Relaxed structures from a DFT study of B on C's site next to B on C's site in SiC (F-43m)

They can include metastable forms and reference structures, such as a clean host or a free molecule. Learned potentials proposed many of the starting structures, and made any amorphous part.

A periodic cell (B2C126Si128, charge +1, net moment 1 μB), relaxed in HSE06:
256
Lattice="-8.6976 8.6976 8.6976 8.6976 -8.6976 8.6976 8.6976 8.6976 -8.6976" pbc="T T T"
Si 8.701 6.595 -6.54
C 5.444 7.609 -5.446
C 5.431 11.962 -5.43
Si 6.539 6.529 -4.366
Si 4.351 8.694 -4.352
C 5.452 5.437 -3.279
C 9.791 5.435 -3.268
C 3.266 7.607 -3.267
C 7.62 7.608 -3.271
C 5.437 9.781 -3.263
Si 4.353 2.192 -2.18
Si 13.048 2.172 -2.17
Si 10.876 4.346 -2.176
Si 2.177 4.356 -2.177
Si 6.532 4.353 -2.181
Si 4.357 6.524 -2.182
Si 8.705 6.521 -2.178
Si 2.177 8.689 -2.176
Si 6.527 8.694 -2.177
Si 4.348 10.864 -2.168
C 3.264 1.108 -1.09
C 7.609 1.091 -1.086
C 11.959 1.086 -1.086
C 1.087 3.272 -1.087
C 5.441 3.271 -1.092
C 9.786 3.261 -1.089
C 3.266 5.439 -1.092
C 7.616 5.437 -1.092
C 11.957 5.436 -1.088
C 1.087 7.608 -1.087
C 5.442 7.606 -1.092
C 3.265 9.773 -1.088
C 7.62 9.773 -1.089
C 5.453 11.929 -1.075
B 3.118 14.026 -0.931
Si 8.697 0 0
Si 13.045 0.001 -0.001
Si 4.37 0.053 0.005
Si 2.174 2.195 0
Si 6.532 2.191 -0.003
Si 10.872 2.173 -0.001
Si -0.002 4.356 0.003
Si 4.351 4.356 -0.003
Si 8.702 4.351 -0.003
Si 2.175 6.524 0.001
Si 6.529 6.521 -0.003
Si -0.002 8.689 0.002
Si 4.356 8.688 0.002
Si 2.184 10.849 0.01
Si 6.538 10.849 0.008
Si 4.398 12.978 0.08
B 1.243 14.026 0.945
C 7.608 -1.085 1.088
C 3.297 -1.006 1.123
C 1.084 1.108 1.089
C 5.451 1.114 1.093
C 9.784 1.086 1.085
C 14.132 1.093 1.085
C 3.262 3.272 1.088
C 7.615 3.269 1.086
C 11.957 3.262 1.088
C 1.083 5.439 1.092
C 5.436 5.438 1.083
C 9.788 5.435 1.087
C -1.093 7.607 1.092
C 3.263 7.607 1.088
C 7.619 7.603 1.085
C 1.087 9.773 1.091
C 5.456 9.757 1.093
C 3.306 11.866 1.132
Si 4.357 -2.178 2.182
Si 6.524 0.004 2.174
Si 10.871 -0.005 2.168
Si 15.214 0.013 2.173
Si 2.179 0.053 2.196
Si -0.006 2.192 2.179
Si 4.352 2.193 2.177
Si 8.696 2.173 2.169
Si 13.043 2.176 2.175
Si 10.869 4.346 2.173
Si 2.171 4.356 2.177
Si 6.521 4.353 2.168
Si -0.008 6.524 2.183
Si 4.35 6.522 2.176
Si 8.7 6.52 2.172
Si -2.177 8.694 2.177
Si 2.176 8.688 2.182
Si 6.536 8.682 2.179
Si 4.383 10.817 2.208
Si 0.006 10.864 2.173
Si 2.254 12.978 2.224
C -1.044 14.129 3.217
C 3.296 -3.269 3.287
C 7.619 -3.26 3.27
C 1.11 -1.075 3.255
C 5.437 -1.081 3.263
C 9.786 -1.091 3.257
C -1.086 1.09 3.26
C 3.268 1.114 3.277
C 7.611 1.087 3.26
C 11.961 1.077 3.253
C 1.082 3.271 3.267
C 5.436 3.27 3.262
C 9.782 3.257 3.258
C -1.104 5.437 3.278
C 3.258 5.438 3.262
C 7.603 5.437 3.253
C 11.954 5.436 3.266
C -3.271 7.609 3.27
C 1.082 7.606 3.268
C 5.439 7.605 3.265
C -1.089 9.781 3.263
C 3.267 9.757 3.282
C 1.099 11.929 3.279
C -3.256 11.962 3.257
Si 2.188 -2.182 4.349
Si 10.874 -2.176 4.345
Si 8.693 -0.011 4.34
Si 6.515 2.171 4.341
Si 10.866 2.155 4.332
Si 8.678 4.344 4.328
Si 4.343 4.353 4.346
Si 6.522 6.522 4.348
Si 10.859 6.521 4.342
Si -2.17 10.875 4.345
Si 0.021 13.039 4.34
Si 4.37 -4.358 4.367
Si 8.703 -4.345 4.352
Si 6.525 -2.176 4.35
Si -0.001 0.01 4.352
Si 4.348 0.004 4.35
Si -2.179 2.177 4.353
Si 2.171 2.191 4.358
Si 13.029 4.343 4.352
Si -0.007 4.353 4.358
Si -2.191 6.529 4.365
Si 2.172 6.521 4.354
Si -0.002 8.694 4.353
Si 4.353 8.682 4.362
Si 2.183 10.849 4.364
C 7.611 -5.428 5.437
C 11.963 -5.426 5.43
C 5.445 -3.26 5.445
C 9.788 -3.258 5.436
C 3.263 -1.085 5.434
C 7.609 -1.089 5.435
C 1.088 1.091 5.435
C 5.434 1.087 5.436
C 9.784 1.072 5.426
C 11.953 3.234 5.418
C -1.096 3.265 5.442
C 3.26 3.269 5.441
C 7.603 3.255 5.429
C 1.082 5.437 5.442
C 5.427 5.437 5.429
C 9.753 5.433 5.41
C -1.097 7.608 5.445
C 3.26 7.603 5.445
C 7.608 7.616 5.434
C -3.264 9.788 5.437
C 1.085 9.773 5.446
C 5.437 9.782 5.44
C -1.082 11.963 5.428
C 3.266 11.953 5.44
C -3.306 5.431 5.479
Si 8.694 -6.504 6.52
Si 6.526 -4.345 6.529
Si 4.348 -2.177 6.523
Si 8.698 -2.175 6.524
Si 2.175 0 6.523
Si 6.514 -0.011 6.518
Si 8.668 2.136 6.494
Si -0.003 2.175 6.527
Si 4.343 2.173 6.522
Si -2.183 4.341 6.545
Si 6.502 4.344 6.504
Si 10.804 4.293 6.455
Si 2.172 4.351 6.528
Si -0.004 6.521 6.53
Si 4.347 6.52 6.526
Si 8.688 6.526 6.514
Si -4.365 6.595 6.527
Si -2.171 8.708 6.523
Si 2.174 8.691 6.53
Si 6.521 8.703 6.523
Si 0.003 10.873 6.52
C 7.593 -7.581 7.604
C 5.43 -5.428 7.611
C 7.611 -3.258 7.614
C 1.091 -1.09 7.607
C 5.431 -1.09 7.612
C 3.259 1.086 7.61
C 7.601 1.072 7.61
C 9.767 3.203 7.593
C 1.085 3.261 7.612
C 5.432 3.257 7.607
C -1.094 5.435 7.617
C 3.261 5.435 7.614
C 7.584 5.433 7.579
C -3.269 7.623 7.633
C 1.084 7.607 7.614
C 5.435 7.613 7.609
Si 8.629 4.293 8.629
Si 8.672 -8.641 8.689
Si 6.513 -6.506 8.699
Si 4.344 -4.346 8.698
Si 2.175 -2.176 8.696
Si 6.519 -2.176 8.7
Si 0.007 -0.007 8.697
Si 4.342 -0.005 8.697
Si 2.173 2.173 8.697
Si 6.506 2.155 8.692
Si -0.002 4.346 8.702
Si 4.347 4.346 8.695
Si -2.174 6.515 8.712
Si 2.173 6.521 8.698
Si 6.516 6.521 8.685
Si -6.531 6.789 8.69
C 7.605 -5.426 9.789
C 5.43 -3.26 9.788
C 3.258 -1.09 9.786
C 1.089 1.086 9.784
C 5.427 1.077 9.787
C 7.593 3.234 9.779
C -1.084 3.255 9.789
C 3.262 3.262 9.783
C -3.236 5.429 9.82
C 1.086 5.436 9.783
C 5.44 5.436 9.779
C 3.263 7.608 9.781
C 7.611 7.629 9.76
Si 6.515 -4.344 10.877
Si 4.343 -2.176 10.873
Si 2.173 0.001 10.871
Si 0.004 2.172 10.874
Si 4.349 2.176 10.868
Si -2.157 4.34 10.894
Si 6.527 4.343 10.855
Si 2.175 4.352 10.868
Si -0.001 6.521 10.871
Si 4.35 6.522 10.866
C 1.086 -1.085 11.959
C -1.084 1.085 11.96
C 3.259 1.093 11.957
C -3.249 3.248 11.972
C 1.088 3.27 11.954
C 3.265 5.438 11.954
Si 0 0.005 13.044
Si 4.347 0.013 13.04
Si 2.175 2.192 13.036
Si 4.354 4.353 13.038
Si -2.166 2.169 13.055
C 3.237 -1.069 14.134
C 1.081 1.117 14.117
Si 2.165 0.057 15.196
C 1.048 -0.997 16.269

A periodic cell (B2C126Si128, charge +1, net moment 1 μB), relaxed in HSE06:
256
Lattice="-8.6976 8.6976 8.6976 8.6976 -8.6976 8.6976 8.6976 8.6976 -8.6976" pbc="T T T"
Si 8.73 6.611 -6.556
C 5.447 7.607 -5.449
C 5.426 11.963 -5.424
Si 6.549 6.527 -4.375
Si 6.518 10.874 -4.344
C 5.459 5.436 -3.285
C 9.793 5.435 -3.271
C 7.623 7.607 -3.273
C 5.44 9.771 -3.265
Si 4.356 2.197 -2.182
Si 8.704 2.178 -2.179
Si 13.045 2.172 -2.171
Si 10.875 4.346 -2.178
Si 6.537 4.353 -2.185
Si 4.361 6.518 -2.187
Si 8.707 6.52 -2.18
Si 6.53 8.685 -2.179
Si 4.348 10.838 -2.173
C 3.264 1.117 -1.09
C 7.614 1.099 -1.087
C 11.959 1.085 -1.085
C 5.445 3.274 -1.092
C 9.788 3.262 -1.089
C 3.268 5.437 -1.094
C 7.62 5.435 -1.092
C 11.954 5.435 -1.089
C 5.446 7.598 -1.093
C 3.265 9.755 -1.09
C 7.617 9.77 -1.09
C 5.441 11.924 -1.084
B 3.109 14.105 -0.934
Si 8.695 0.002 -0.001
Si 13.047 0.001 0
Si 4.372 0.066 0.007
Si 2.173 2.202 0.001
Si 6.536 2.195 -0.001
Si 10.872 2.173 0
Si 4.355 4.356 -0.002
Si 8.706 4.352 -0.001
Si 13.038 4.352 0.002
Si 2.174 6.518 0
Si 6.533 6.517 -0.001
Si 10.872 6.521 0
Si 4.356 8.674 0
Si 8.705 8.688 0.001
Si 2.17 10.819 0.004
Si 6.536 10.839 0.007
Si 4.377 12.921 0.071
B 1.232 14.036 0.943
C 16.309 -1.058 1.064
C 3.295 -0.98 1.131
C 1.082 1.119 1.092
C 5.453 1.122 1.095
C 9.784 1.085 1.087
C 14.13 1.096 1.087
C 3.264 3.276 1.09
C 7.621 3.271 1.09
C 11.956 3.262 1.091
C 1.081 5.437 1.093
C 5.444 5.437 1.09
C 9.79 5.434 1.091
C 3.263 7.599 1.09
C 7.622 7.599 1.09
C 5.454 9.749 1.09
C 1.081 9.756 1.093
C 3.291 11.851 1.121
Si 4.339 -2.168 2.181
Si 6.522 0.006 2.172
Si 10.871 -0.009 2.167
Si 15.216 0.015 2.171
Si 2.179 0.073 2.207
Si -0.009 2.198 2.183
Si 4.355 2.199 2.181
Si 8.698 2.171 2.173
Si 13.041 2.176 2.177
Si 10.872 4.347 2.178
Si 2.171 4.357 2.18
Si 6.53 4.351 2.178
Si -0.011 6.52 2.185
Si 4.352 6.518 2.18
Si 8.707 6.519 2.179
Si -2.179 8.693 2.177
Si 2.173 8.677 2.183
Si 6.537 8.676 2.18
Si 4.374 10.803 2.203
Si 0.004 10.859 2.17
Si 2.246 12.979 2.211
C 9.782 -1.099 3.249
C -1.03 14.133 3.204
C 3.289 -3.27 3.28
C 1.11 -1.058 3.261
C 5.432 -1.081 3.257
C -1.088 1.094 3.262
C 3.27 1.126 3.283
C 7.61 1.084 3.259
C 11.962 1.073 3.254
C 1.081 3.274 3.271
C 5.441 3.272 3.267
C 9.788 3.255 3.268
C -1.108 5.438 3.282
C 3.259 5.437 3.266
C 7.62 5.436 3.272
C 11.954 5.436 3.273
C -3.272 7.611 3.272
C 1.081 7.6 3.271
C 5.442 7.601 3.268
C -1.088 9.779 3.262
C 3.264 9.75 3.28
C 1.101 11.926 3.272
C 5.437 11.943 3.264
C -3.249 11.965 3.251
Si 2.186 -2.177 4.346
Si 6.515 -2.177 4.345
Si 10.873 -2.181 4.338
Si 8.692 -0.021 4.334
Si 13.051 -0.012 4.342
Si 10.865 2.141 4.336
Si 6.518 2.168 4.345
Si -2.167 10.878 4.341
Si 0.026 13.04 4.332
Si 4.361 -4.357 4.361
Si 0.003 0.015 4.353
Si 4.347 0.007 4.351
Si 2.172 2.197 4.364
Si 8.691 4.329 4.35
Si 13.03 4.347 4.362
Si -0.01 4.354 4.361
Si 4.346 4.354 4.352
Si -2.195 6.531 4.369
Si 2.171 6.519 4.358
Si 6.527 6.521 4.357
Si -0.003 8.693 4.353
Si 4.353 8.678 4.363
Si 2.181 10.848 4.36
Si 6.527 10.865 4.354
C 7.604 -5.426 5.431
C 11.964 -5.423 5.426
C 5.438 -3.263 5.44
C 9.782 -3.261 5.428
C 3.261 -1.085 5.433
C 7.604 -1.097 5.429
C 11.964 -1.1 5.426
C 1.087 1.096 5.44
C 5.434 1.084 5.436
C 9.781 1.052 5.418
C 7.608 3.245 5.435
C 11.956 3.227 5.431
C -1.1 3.265 5.445
C 3.261 3.271 5.446
C 1.081 5.436 5.446
C 5.432 5.435 5.434
C -1.098 7.611 5.447
C 3.261 7.601 5.447
C 7.614 7.616 5.44
C -3.26 9.797 5.434
C 1.086 9.773 5.444
C 5.435 9.782 5.438
C -1.077 11.965 5.423
C 3.264 11.952 5.436
C -3.308 5.44 5.482
C 9.787 5.436 5.454
Si 8.691 -6.499 6.517
Si 6.52 -4.344 6.526
Si 10.873 -4.342 6.517
Si 4.343 -2.178 6.522
Si 8.692 -2.18 6.52
Si 2.174 0.001 6.523
Si 6.509 -0.019 6.519
Si 10.872 -0.024 6.516
Si 8.669 2.106 6.498
Si -0.003 2.176 6.528
Si 4.345 2.172 6.524
Si 10.801 4.223 6.494
Si -2.188 4.346 6.54
Si 6.511 4.341 6.51
Si 2.172 4.352 6.531
Si -0.006 6.523 6.53
Si 4.35 6.519 6.528
Si 8.691 6.53 6.533
Si -4.374 6.605 6.548
Si -2.169 8.718 6.523
Si 2.174 8.691 6.53
Si 6.521 8.704 6.525
C 7.588 -7.571 7.602
C 5.426 -5.426 7.611
C 9.782 -5.422 7.608
C 7.606 -3.261 7.613
C 1.091 -1.091 7.607
C 5.425 -1.097 7.611
C 9.782 -1.099 7.608
C 3.259 1.085 7.611
C 7.592 1.053 7.607
C 9.751 3.154 7.581
C 1.083 3.262 7.614
C 5.436 3.254 7.608
C -1.099 5.436 7.616
C 3.263 5.435 7.615
C 7.592 5.428 7.583
C -3.263 7.645 7.63
C 1.083 7.608 7.615
C 5.439 7.613 7.611
Si 8.661 4.282 8.626
Si 8.665 -8.624 8.692
Si 6.508 -6.501 8.7
Si 8.692 -4.341 8.701
Si 6.514 -2.179 8.7
Si 4.342 -0.007 8.698
Si 8.689 -0.02 8.699
Si 2.174 2.173 8.698
Si 6.511 2.15 8.691
Si -0.004 4.347 8.698
Si 4.352 4.346 8.694
Si -2.182 6.525 8.697
Si 2.174 6.521 8.697
Si 6.526 6.52 8.686
Si -6.563 6.831 8.736
C 7.6 -5.423 9.791
C 5.426 -3.261 9.791
C 3.257 -1.09 9.789
C 7.601 -1.097 9.791
C 1.087 1.085 9.785
C 5.428 1.075 9.785
C 7.6 3.228 9.77
C -1.093 3.255 9.781
C 3.263 3.262 9.781
C -3.28 5.436 9.783
C 1.083 5.434 9.779
C 5.445 5.435 9.777
C -1.096 7.611 9.782
C 3.264 7.607 9.781
Si 6.54 4.343 10.846
Si 6.511 -4.343 10.882
Si 4.342 -2.174 10.878
Si 2.176 0.002 10.874
Si 0.001 2.171 10.872
Si 4.353 2.178 10.865
Si -2.176 4.329 10.878
Si 2.175 4.352 10.863
Si -0.005 6.519 10.862
Si 4.354 6.52 10.862
C 1.084 3.271 11.948
C -1.097 5.436 11.95
C 3.266 5.435 11.949
C 1.09 -1.087 11.968
C -1.085 1.084 11.959
C 3.261 1.099 11.955
Si 0.002 0.006 13.048
Si 4.349 0.02 13.041
Si 2.175 2.195 13.033
Si -0.004 4.351 13.039
Si 4.359 4.353 13.032
Si 2.175 -2.173 13.054
C 3.242 -1.053 14.134
C 1.079 1.122 14.116
Si 2.167 0.066 15.198
C 1.043 -0.98 16.275

A periodic cell (B2C126Si128), relaxed in HSE06:
256
Lattice="-8.6976 8.6976 8.6976 8.6976 -8.6976 8.6976 8.6976 8.6976 -8.6976" pbc="T T T"
Si 8.743 6.594 -6.569
C 5.447 7.61 -5.447
C 5.426 11.965 -5.424
Si 6.55 6.528 -4.376
Si 4.353 8.693 -4.354
Si 6.517 10.876 -4.343
C 5.457 5.439 -3.283
C 9.792 5.437 -3.271
C 7.621 7.61 -3.273
C 5.436 9.78 -3.263
Si 4.355 2.194 -2.181
Si 8.702 2.177 -2.179
Si 13.046 2.174 -2.173
Si 10.875 4.347 -2.179
Si 2.178 4.357 -2.179
Si 6.535 4.354 -2.185
Si 4.36 6.523 -2.186
Si 8.706 6.522 -2.182
Si 6.528 8.693 -2.179
Si 4.343 10.864 -2.169
C 3.264 1.115 -1.09
C 7.613 1.097 -1.087
C 11.959 1.086 -1.086
C 5.444 3.274 -1.093
C 9.787 3.263 -1.09
C 3.267 5.44 -1.093
C 7.619 5.438 -1.093
C 11.955 5.436 -1.089
C 5.444 7.604 -1.093
C 3.264 9.766 -1.09
C 7.618 9.774 -1.088
C 5.447 11.93 -1.073
B 3.116 14.044 -0.943
Si 8.696 0.002 0
Si 13.048 0.002 -0.001
Si 4.374 0.06 0.009
Si 2.174 2.198 0
Si 6.535 2.194 -0.002
Si 10.872 2.175 0
Si -0.005 4.357 0.003
Si 4.353 4.357 -0.004
Si 8.704 4.353 -0.002
Si 13.039 4.353 0.001
Si 2.174 6.523 0
Si 6.53 6.521 -0.003
Si 4.355 8.686 -0.001
Si 2.174 10.846 0
Si 6.532 10.851 0.006
Si 4.375 12.981 0.075
B 1.232 14.044 0.942
C 7.607 -1.084 1.087
C 16.31 -1.06 1.064
C 3.298 -0.99 1.124
C 1.084 1.115 1.09
C 5.454 1.122 1.094
C 9.784 1.086 1.085
C 14.131 1.097 1.087
C 3.263 3.275 1.088
C 7.618 3.271 1.087
C 11.956 3.263 1.09
C 1.081 5.44 1.093
C 5.438 5.439 1.084
C 9.789 5.436 1.089
C 3.263 7.604 1.088
C 7.621 7.602 1.087
C 1.084 9.766 1.09
C 5.456 9.753 1.092
C 3.302 11.857 1.128
Si 4.352 -2.173 2.178
Si 6.524 0.006 2.174
Si 10.872 -0.006 2.168
Si 15.22 0.012 2.169
Si 2.183 0.06 2.199
Si -0.007 2.194 2.181
Si 4.354 2.197 2.179
Si 8.697 2.174 2.172
Si 13.041 2.177 2.178
Si 10.869 4.347 2.179
Si 2.171 4.357 2.179
Si 6.524 4.354 2.172
Si -0.012 6.523 2.186
Si 4.351 6.522 2.176
Si 8.702 6.52 2.176
Si -2.18 8.693 2.179
Si 2.173 8.686 2.181
Si 6.536 8.682 2.178
Si 4.374 10.814 2.199
Si 0.005 10.864 2.169
Si 2.249 12.981 2.201
C -1.034 14.136 3.208
C 3.291 -3.268 3.279
C 7.615 -3.262 3.266
C 1.109 -1.06 3.259
C 5.435 -1.08 3.261
C 9.785 -1.096 3.251
C -1.088 1.095 3.261
C 3.269 1.122 3.279
C 7.61 1.085 3.258
C 11.96 1.076 3.253
C 1.081 3.274 3.27
C 5.438 3.272 3.263
C 9.782 3.256 3.261
C -1.109 5.439 3.283
C 3.258 5.439 3.264
C 7.606 5.436 3.257
C 11.951 5.437 3.271
C -3.273 7.61 3.272
C 1.081 7.604 3.27
C 5.44 7.604 3.266
C -1.088 9.78 3.262
C 3.266 9.753 3.282
C 1.101 11.93 3.272
C 5.443 11.944 3.269
C -3.25 11.965 3.252
Si 8.7 -4.343 4.348
Si 2.187 -2.178 4.341
Si 6.521 -2.176 4.346
Si 10.875 -2.176 4.341
Si 0.005 0.012 4.349
Si 4.348 0.006 4.35
Si 8.694 -0.016 4.336
Si 6.518 2.17 4.344
Si 10.865 2.153 4.339
Si 8.682 4.342 4.339
Si 4.346 4.354 4.35
Si -2.169 10.876 4.343
Si 0.024 13.042 4.33
Si 4.364 -4.356 4.358
Si 2.172 2.194 4.361
Si 13.022 4.344 4.367
Si -0.011 4.354 4.361
Si -2.202 6.528 4.376
Si 2.171 6.521 4.356
Si 6.525 6.522 4.351
Si 10.859 6.52 4.356
Si -0.005 8.693 4.354
Si 4.352 8.682 4.361
Si 2.181 10.851 4.358
C 7.608 -5.426 5.434
C 11.965 -5.423 5.428
C 5.44 -3.262 5.441
C 9.787 -3.259 5.433
C 3.261 -1.084 5.432
C 7.606 -1.094 5.431
C 11.965 -1.094 5.428
C 1.087 1.097 5.439
C 5.432 1.085 5.435
C 9.78 1.055 5.415
C 7.602 3.247 5.428
C 11.945 3.232 5.425
C -1.099 3.268 5.445
C 3.261 3.271 5.444
C 1.081 5.438 5.444
C 5.431 5.436 5.431
C 9.755 5.429 5.418
C -1.098 7.61 5.447
C 3.261 7.602 5.446
C 7.611 7.618 5.436
C -3.262 9.792 5.436
C 1.086 9.774 5.444
C 5.436 9.783 5.439
C -1.078 11.965 5.424
C 3.264 11.953 5.437
C -3.315 5.438 5.489
Si 8.692 -6.501 6.518
Si 6.522 -4.343 6.526
Si 4.344 -2.178 6.521
Si 8.695 -2.176 6.521
Si 2.174 0.002 6.521
Si 6.51 -0.016 6.519
Si 10.872 -0.012 6.517
Si 8.672 2.116 6.498
Si -0.004 2.177 6.528
Si 4.346 2.174 6.523
Si -2.193 4.344 6.547
Si 6.514 4.342 6.508
Si 10.797 4.283 6.497
Si 2.172 4.353 6.53
Si -0.008 6.522 6.532
Si 4.351 6.52 6.527
Si 8.694 6.524 6.519
Si -2.174 8.71 6.528
Si 2.174 8.692 6.529
Si 6.522 8.704 6.524
Si -4.395 6.594 6.569
C 7.592 -7.576 7.603
C 5.428 -5.426 7.611
C 9.783 -5.422 7.609
C 7.608 -3.259 7.613
C 1.091 -1.09 7.607
C 5.425 -1.096 7.61
C 9.783 -1.093 7.609
C 3.259 1.086 7.61
C 7.59 1.055 7.605
C 9.744 3.159 7.57
C 1.084 3.263 7.613
C 5.435 3.256 7.608
C -1.097 5.437 7.618
C 3.263 5.436 7.614
C 7.592 5.429 7.58
C -3.264 7.637 7.633
C 1.084 7.608 7.615
C 5.439 7.613 7.61
Si 8.671 4.283 8.623
Si 8.672 -8.637 8.688
Si 6.511 -6.504 8.699
Si 2.174 -2.176 8.697
Si 6.515 -2.176 8.7
Si 0.006 -0.006 8.697
Si 4.342 -0.006 8.698
Si 8.691 -0.012 8.698
Si 2.174 2.175 8.697
Si 6.514 2.153 8.691
Si -0.005 4.347 8.7
Si 4.353 4.347 8.695
Si -2.182 6.52 8.71
Si 2.174 6.522 8.697
Si 6.53 6.52 8.685
Si -6.523 6.803 8.697
C 7.602 -5.423 9.79
C 5.427 -3.26 9.79
C 3.257 -1.09 9.788
C 7.602 -1.094 9.791
C 1.089 1.086 9.785
C 5.428 1.076 9.785
C 7.599 3.232 9.77
C -1.087 3.256 9.787
C 3.264 3.263 9.782
C -3.244 5.429 9.815
C 1.085 5.436 9.78
C 5.445 5.437 9.777
C 3.265 7.608 9.78
Si 6.541 4.344 10.848
Si 6.51 -4.343 10.882
Si 4.34 -2.175 10.879
Si 2.174 0.001 10.874
Si 0.002 2.174 10.872
Si 4.353 2.177 10.867
Si -2.165 4.342 10.887
Si 2.176 4.353 10.865
Si -0.002 6.52 10.868
Si 4.356 6.522 10.863
C 1.087 -1.084 11.963
C -1.084 1.085 11.959
C 3.261 1.097 11.956
C 1.087 3.271 11.951
C 3.267 5.438 11.95
Si 0 0.006 13.045
Si 4.343 0.012 13.045
Si 2.176 2.194 13.034
Si 4.359 4.354 13.034
Si -2.17 2.17 13.051
C 3.239 -1.06 14.136
C 1.08 1.122 14.115
Si 2.165 0.06 15.196
C 1.05 -0.99 16.271
